Relaxed crystal structures

NiCuSi (Pnma), relaxed in r2SCAN:
{"group": "Pnma", "cell": {"a": 4.631, "b": 3.879, "c": 7.449}, "sites": [["Ni", "4c", 0.1259, 0.25, 0.1714], ["Cu", "4c", 0.1625, 0.25, 0.5074], ["Si", "4c", 0.1704, 0.25, 0.8385]]}

MoNiAs (Pnma), relaxed in r2SCAN:
{"group": "Pnma", "cell": {"a": 5.96, "b": 3.821, "c": 7.093}, "sites": [["Mo", "4c", 0.0201, 0.25, 0.1726], ["Ni", "4c", 0.1511, 0.25, 0.5677], ["As", "4c", 0.2685, 0.25, 0.8805]]}

NiCuZn (P4mm), relaxed in r2SCAN:
{"group": "P4mm", "cell": {"a": 3.623, "c": 10.591}, "sites": [["Zn", "1a", 0, 0, 0.0046], ["Zn", "1b", 0.5, 0.5, 0], ["Ni", "2c", 0.5, 0, 0.1632], ["Zn", "1a", 0, 0, 0.3222], ["Ni", "1b", 0.5, 0.5, 0.3234], ["Cu", "2c", 0.5, 0, 0.4905], ["Zn", "1a", 0, 0, 0.6583], ["Ni", "1b", 0.5, 0.5, 0.6587], ["Cu", "2c", 0.5, 0, 0.8269]]}

NiPS (P213), relaxed in PBE:
{"group": "P2_13", "cell": {"a": 5.552}, "sites": [["Ni", "4a", 1.005, 1.005, 1.005], ["P", "4a", 0.6127, 0.6127, 0.6127], ["S", "4a", 0.3882, 0.3882, 0.3882]]}
